Relaxed structures: YCuOSe

In YCuOSe, a fraction x of the Se atoms was replaced by S. Every composition used one cell of 16 atoms with 4 of these sites, and the atoms and the lattice relaxed.

YCuOSe (P4/nmm), relaxed in HSE06:
{"group": "P4/nmm", "origin": 2, "cell": {"a": 3.875, "c": 8.783}, "sites": [["Cu", "2a", 0.25, 0.75, 0], ["O", "2b", 0.25, 0.75, 0.5], ["Se", "2c", 0.25, 0.25, 0.183], ["Y", "2c", 0.25, 0.25, 0.6255]]}

Y4Cu4O4Se3S (I4mm), relaxed in PBEsol:
{"group": "I4mm", "cell": {"a": 5.418, "c": 16.95}, "sites": [["Cu", "8c", 0.2421, 0.2421, 0.2459], ["O", "8c", 0.2498, 0.2498, 0.0019], ["S", "2a", 0, 0, 0.1606], ["Se", "2a", 0, 0, 0.6596], ["Se", "4b", 0, 0.5, 0.3405], ["Y", "2a", 0, 0, 0.4361], ["Y", "2a", 0, 0, 0.9358], ["Y", "4b", 0, 0.5, 0.0679]]}

Y4Cu4O4Se3S (I4mm), relaxed in r2SCAN:
{"group": "I4mm", "cell": {"a": 5.458, "c": 17.267}, "sites": [["Cu", "8c", 0.2411, 0.2411, 0.2461], ["O", "8c", 0.2498, 0.2498, 0.0018], ["S", "2a", 0, 0, 0.1608], ["Se", "2a", 0, 0, 0.6606], ["Se", "4b", 0, 0.5, 0.34], ["Y", "2a", 0, 0, 0.4371], ["Y", "2a", 0, 0, 0.9367], ["Y", "4b", 0, 0.5, 0.0666]]}

Y2Cu2O2SeS (Imma), relaxed in PBEsol:
{"group": "Imma", "cell": {"a": 5.387, "b": 5.411, "c": 16.741}, "sites": [["Cu", "8g", 0.25, 0.0143, 0.75], ["O", "8f", 0.2495, 0, 0], ["S", "4e", 0, 0.25, 0.8385], ["Se", "4e", 0, 0.25, 0.3398], ["Y", "4e", 0, 0.25, 0.0673], ["Y", "4e", 0, 0.25, 0.5669]]}

Y2Cu2O2SeS (Imma), relaxed in r2SCAN:
{"group": "Imma", "cell": {"a": 5.427, "b": 5.451, "c": 17.062}, "sites": [["Cu", "8g", 0.25, 0.0157, 0.75], ["O", "8f", 0.2496, 0, 0], ["S", "4e", 0, 0.25, 0.8383], ["Se", "4e", 0, 0.25, 0.339], ["Y", "4e", 0, 0.25, 0.0661], ["Y", "4e", 0, 0.25, 0.5657]]}

Y4Cu4O4SeS3 (I4mm), relaxed in PBEsol:
{"group": "I4mm", "cell": {"a": 5.373, "c": 16.573}, "sites": [["Cu", "8c", 0.2431, 0.2431, 0.2458], ["O", "8c", 0.2497, 0.2497, 0.5019], ["S", "2a", 0, 0, 0.3378], ["S", "4b", 0, 0.5, 0.1622], ["Se", "2a", 0, 0, 0.8392], ["Y", "2a", 0, 0, 0.0699], ["Y", "2a", 0, 0, 0.5704], ["Y", "4b", 0, 0.5, 0.4338]]}

Y4Cu4O4SeS3 (I4mm), relaxed in r2SCAN:
{"group": "I4mm", "cell": {"a": 5.413, "c": 16.883}, "sites": [["Cu", "8c", 0.2421, 0.2421, 0.2459], ["O", "8c", 0.2497, 0.2497, 0.5019], ["S", "2a", 0, 0, 0.3377], ["S", "4b", 0, 0.5, 0.1626], ["Se", "2a", 0, 0, 0.8384], ["Y", "2a", 0, 0, 0.0686], ["Y", "2a", 0, 0, 0.5691], ["Y", "4b", 0, 0.5, 0.4348]]}

YCuOS (P4/nmm), relaxed in HSE06:
{"group": "P4/nmm", "origin": 2, "cell": {"a": 3.813, "c": 8.392}, "sites": [["Cu", "2a", 0.25, 0.75, 0], ["O", "2b", 0.25, 0.75, 0.5], ["S", "2c", 0.25, 0.25, 0.1759], ["Y", "2c", 0.25, 0.25, 0.6341]]}

YCuOS (P4/nmm), relaxed in r2SCAN:
{"group": "P4/nmm", "origin": 2, "cell": {"a": 3.809, "c": 8.35}, "sites": [["Cu", "2a", 0.25, 0.75, 0], ["O", "2b", 0.25, 0.75, 0.5], ["S", "2c", 0.25, 0.25, 0.1738], ["Y", "2c", 0.25, 0.25, 0.6363]]}
